Relaxed crystal structures

Sc8MgC5 (C2/m), relaxed in r2SCAN:
{"group": "C2/m", "cell": {"a": 17.101, "b": 3.35, "c": 8.46, "beta": 103.5}, "sites": [["Sc", "4i", 0.0771, 0, 0.6406], ["Sc", "4i", 0.2668, 0, 0.351], ["Sc", "4i", 0.3257, 0, 0.0188], ["Sc", "4i", 0.4096, 0, 0.6611], ["Mg", "2a", 0, 0, 0], ["C", "2d", 0, 0.5, 0.5], ["C", "4i", 0.1614, 0, 0.4689], ["C", "4i", 0.2056, 0, 0.8329]]}

Sc8MgC5 (C2/m), relaxed in r2SCAN:
{"group": "C2/m", "cell": {"a": 17.371, "b": 3.351, "c": 8.175, "beta": 88.8}, "sites": [["Mg", "2a", 0, 0, 0], ["Sc", "4i", 0.3235, 0, -0.0136], ["Sc", "4i", 0.4465, 0, 0.3532], ["Sc", "4i", 0.119, 0, 0.3566], ["Sc", "4i", 0.2273, 0, 0.6607], ["C", "4i", 0.2207, 0, 0.1638], ["C", "2c", 0, 0, 0.5], ["C", "4i", 0.336, 0, 0.4916]]}

Nb2VC2 (R-3m), no spin, relaxed in r2SCAN:
{"group": "R-3m", "cell": {"a": 3.098, "c": 21.697}, "sites": [["V", "3a", 0, 0, 0], ["Nb", "6c", 0, 0, 0.2242], ["C", "6c", 0, 0, 0.388]]}
